Relaxed structures: I4/mmm Sr3Ti2O7(001) on I4/mcm SrS2(001)

5 cells of Sr3Ti2O7(001) on 2 of SrS2(001), with [120] along [1-10]; the film is strained by −0.9% and −0.9% in the plane and +0.8% along its normal. The learned potential PET-MAD placed the film on the substrate, for up to three pairs of terminations. DFT then relaxed up to 6 Å on each side of the interface, with the rest of the substrate held and the rest of the film rigid, and the same atoms of each slab alone.

The interface (70 O, 40 S, 50 Sr and 20 Ti atoms), relaxed in r2SCAN+rVV10:
180
Lattice="6.1029 6.1029 0 -6.1029 6.1029 0 0 0 53.76" pbc="T T F"
S -2.317 5.364 7.132
S 3.786 5.364 7.132
S -3.787 6.848 7.132
S 2.316 6.848 7.132
Sr 0.003 6.098 8.748
Sr 0.003 12.201 8.748
Sr -3.047 3.053 8.756
Sr -3.047 9.156 8.756
S 0.743 2.308 10.602
S -0.744 3.8 10.609
S 0.743 8.41 10.602
S -0.744 9.903 10.609
S -3.799 5.358 10.708
S 2.304 5.358 10.708
S -2.304 6.846 10.708
S 3.799 6.846 10.708
Sr 0 0 12.576
Sr -3.051 3.051 12.576
Sr 3.051 3.051 12.576
Sr 0 6.103 12.576
S -0.743 2.308 14.485
S 0.743 3.795 14.485
S -2.308 5.359 14.485
S 3.795 5.359 14.485
S -3.795 6.846 14.485
S 2.308 6.846 14.485
S -0.743 8.411 14.485
S 0.743 9.898 14.485
Sr 0 0 16.394
Sr -3.051 3.051 16.394
Sr 3.051 3.051 16.394
Sr 0 6.103 16.394
S 0.743 2.308 18.303
S -0.743 3.795 18.303
S -3.795 5.359 18.303
S 2.308 5.359 18.303
S -2.308 6.846 18.303
S 3.795 6.846 18.303
S 0.743 8.411 18.303
S -0.743 9.898 18.303
Sr 0 0 20.212
Sr -3.051 3.051 20.212
Sr 3.051 3.051 20.212
Sr 0 6.103 20.212
S 3.803 5.391 21.934
S 2.278 6.837 21.946
S -3.755 6.855 21.944
S -2.309 5.329 21.956
S -0.665 2.229 22.328
S 0.701 3.855 22.332
S -0.806 8.479 22.315
S 0.813 9.852 22.323
Sr 3.11 3.633 24.172
Sr -5.494 6.147 24.187
Sr -0.531 6.083 24.17
Sr 3.051 8.595 24.165
S -3.066 5.068 25.589
S 4.134 6.064 25.585
S 2.044 6.161 25.594
S -2.95 7.158 25.583
O 0.076 9.172 28.442
O 2.515 4.223 28.457
O -1.08 5.506 28.456
O -4.874 6.737 28.457
O 3.743 8.017 28.458
Sr -3.584 4.297 28.65
Sr 4.949 5.513 28.649
Sr 1.301 6.73 28.648
Sr -2.369 7.945 28.648
Sr 0.075 3.071 28.675
O -0.542 1.242 30.446
O 1.904 2.451 30.445
O -1.751 3.688 30.445
Ti 2.52 4.281 30.39
O 0.695 4.897 30.443
Ti -1.137 5.514 30.39
O -2.975 6.121 30.389
O 3.128 6.121 30.389
Ti -4.816 6.729 30.389
O -0.534 7.345 30.43
Ti 3.734 7.961 30.39
O 1.904 8.562 30.431
Ti 0.075 9.173 30.389
O -1.751 9.783 30.432
O 0.687 11 30.431
Sr 0.076 3.07 32.412
Sr -3.587 4.291 32.41
O 2.527 4.295 32.396
O -1.148 5.521 32.395
Sr 4.957 5.51 32.41
O -4.801 6.721 32.396
Sr 1.297 6.733 32.41
O 3.728 7.947 32.396
Sr -2.364 7.951 32.41
O 0.077 9.172 32.395
O -0.534 1.237 34.354
O 1.907 2.459 34.354
O -1.754 3.68 34.354
Ti 2.517 4.29 34.381
O 0.686 4.899 34.354
Ti -1.145 5.511 34.381
O -2.975 6.119 34.354
O 3.128 6.121 34.354
Ti -4.807 6.731 34.381
O -0.534 7.342 34.354
Ti 3.737 7.952 34.381
O 1.907 8.561 34.354
Ti 0.076 9.173 34.381
O -1.755 9.781 34.354
O 0.687 11.003 34.354
Sr 0.075 3.07 36.175
Sr -3.586 4.291 36.175
Sr 4.958 5.511 36.175
Sr 1.296 6.732 36.175
Sr -2.366 7.952 36.175
O 2.518 4.29 36.354
O -1.144 5.511 36.354
O -4.806 6.731 36.354
O 3.738 7.952 36.354
O 0.076 9.172 36.354
O 0.077 3.068 38.665
O -3.584 4.289 38.665
O 4.96 5.509 38.665
O 1.298 6.73 38.665
O -2.364 7.951 38.665
Sr 2.517 4.291 38.843
Sr -1.145 5.511 38.843
Sr -4.807 6.732 38.843
Sr 3.737 7.952 38.843
Sr 0.076 9.173 38.843
Ti 0.076 3.069 40.637
Ti -3.586 4.29 40.637
Ti 4.958 5.511 40.637
Ti 1.297 6.731 40.637
Ti -2.365 7.952 40.637
O -0.534 1.239 40.663
O 1.908 2.458 40.666
O -1.754 3.678 40.666
O 0.686 4.9 40.663
O -2.975 6.121 40.663
O 3.128 6.12 40.666
O -0.533 7.34 40.666
O 1.907 8.562 40.663
O -1.755 9.783 40.663
O 0.687 11.002 40.666
O 0.077 3.067 42.615
O -3.585 4.288 42.615
Sr 2.519 4.293 42.601
Sr -1.143 5.513 42.601
O 4.959 5.509 42.615
Sr -4.805 6.734 42.601
O 1.298 6.729 42.615
O -2.364 7.95 42.615
Sr 3.739 7.955 42.601
Sr 0.077 9.175 42.601
O -0.534 1.238 44.593
O 1.907 2.457 44.593
Ti 0.075 3.072 44.631
O -1.755 3.677 44.593
Ti -3.587 4.293 44.631
O 0.686 4.899 44.593
Ti 4.957 5.513 44.631
O -2.975 6.12 44.593
O 3.127 6.118 44.593
Ti 1.296 6.734 44.631
O -0.534 7.339 44.593
Ti -2.366 7.954 44.631
O 1.907 8.561 44.593
O -1.755 9.781 44.593
O 0.686 11.001 44.593
Sr 2.518 4.296 46.365
Sr -1.144 5.516 46.365
Sr -4.806 6.737 46.365
Sr 3.738 7.958 46.365
Sr 0.076 9.178 46.365
O 0.077 3.066 46.553
O -3.585 4.286 46.553
O 4.959 5.507 46.553
O 1.298 6.728 46.553
O -2.364 7.948 46.553

The strained slab of I4/mmm Sr3Ti2O7(001) alone (70 O, 30 Sr and 20 Ti atoms), relaxed in r2SCAN+rVV10:
120
Lattice="6.1029 6.1029 0 -6.1029 6.1029 0 0 0 32" pbc="T T F"
O 2.532 4.29 6.957
O -1.13 5.51 6.957
O -4.792 6.731 6.957
O 3.752 7.951 6.957
O 0.091 9.172 6.957
Sr 0.085 3.074 7.147
Sr -3.576 4.294 7.147
Sr 4.968 5.515 7.147
Sr 1.306 6.735 7.147
Sr -2.356 7.956 7.147
O -0.521 1.239 8.917
O 1.921 2.46 8.918
O -1.741 3.68 8.918
Ti 2.526 4.292 8.88
O 0.699 4.9 8.917
Ti -1.135 5.513 8.88
O -2.962 6.121 8.917
O 3.141 6.122 8.918
Ti -4.797 6.733 8.88
O -0.521 7.342 8.918
Ti 3.747 7.954 8.88
O 1.92 8.562 8.917
Ti 0.085 9.175 8.88
O -1.742 9.783 8.917
O 0.7 11.004 8.918
Sr 0.087 3.072 10.903
Sr -3.574 4.292 10.903
O 2.531 4.291 10.891
O -1.131 5.511 10.891
Sr 4.97 5.513 10.903
O -4.792 6.732 10.891
Sr 1.308 6.734 10.903
Sr -2.354 7.954 10.903
O 3.752 7.952 10.891
O 0.09 9.173 10.891
O -0.521 1.238 12.844
O 1.92 2.461 12.844
O -1.742 3.681 12.844
O 0.699 4.9 12.844
O -2.963 6.121 12.844
O 3.14 6.122 12.844
O -0.521 7.343 12.844
O 1.92 8.562 12.844
O -1.742 9.782 12.844
O 0.699 11.005 12.844
Ti 2.529 4.292 12.871
Ti -1.132 5.512 12.871
Ti -4.794 6.733 12.871
Ti 3.75 7.953 12.871
Ti 0.088 9.174 12.871
Sr 0.088 3.071 14.665
Sr -3.574 4.292 14.665
Sr 4.97 5.513 14.665
Sr 1.309 6.733 14.665
Sr -2.353 7.954 14.665
O 2.53 4.291 14.843
O -1.132 5.512 14.843
O -4.793 6.732 14.843
O 3.751 7.953 14.843
O 0.089 9.174 14.843
O 0.09 3.07 17.154
O -3.572 4.29 17.154
O 4.972 5.511 17.154
O 1.311 6.731 17.154
O -2.351 7.952 17.154
Sr 2.529 4.292 17.332
Sr -1.132 5.512 17.332
Sr -4.794 6.733 17.332
Sr 3.75 7.954 17.332
Sr 0.088 9.174 17.332
Ti 0.089 3.071 19.126
Ti -3.573 4.291 19.126
Ti 4.971 5.512 19.126
Ti 1.309 6.732 19.126
Ti -2.353 7.953 19.126
O -0.522 1.24 19.152
O 1.92 2.459 19.155
O -1.741 3.68 19.155
O 0.699 4.902 19.152
O -2.963 6.122 19.152
O 3.141 6.121 19.155
O -0.521 7.341 19.155
O 1.92 8.563 19.152
O -1.742 9.784 19.152
O 0.7 11.003 19.155
O 0.09 3.069 21.105
O -3.572 4.289 21.105
Sr 2.531 4.294 21.09
Sr -1.131 5.514 21.09
O 4.972 5.51 21.105
Sr -4.792 6.735 21.09
O 1.31 6.73 21.105
O -2.352 7.951 21.105
Sr 3.752 7.956 21.09
Sr 0.09 9.176 21.09
O -0.521 1.239 23.083
O 1.919 2.458 23.082
Ti 0.088 3.073 23.121
O -1.742 3.678 23.082
Ti -3.574 4.294 23.121
O 0.699 4.9 23.083
Ti 4.97 5.514 23.121
O -2.963 6.121 23.083
O 3.14 6.12 23.082
Ti 1.308 6.735 23.121
O -0.522 7.34 23.082
Ti -2.354 7.956 23.121
O 1.92 8.562 23.083
O -1.742 9.783 23.083
O 0.699 11.002 23.082
Sr 2.53 4.297 24.855
Sr -1.132 5.518 24.855
Sr -4.793 6.738 24.855
Sr 3.751 7.959 24.855
Sr 0.089 9.179 24.855
O 0.09 3.067 25.043
O -3.572 4.288 25.043
O 4.972 5.508 25.043
O 1.31 6.729 25.043
O -2.352 7.949 25.043
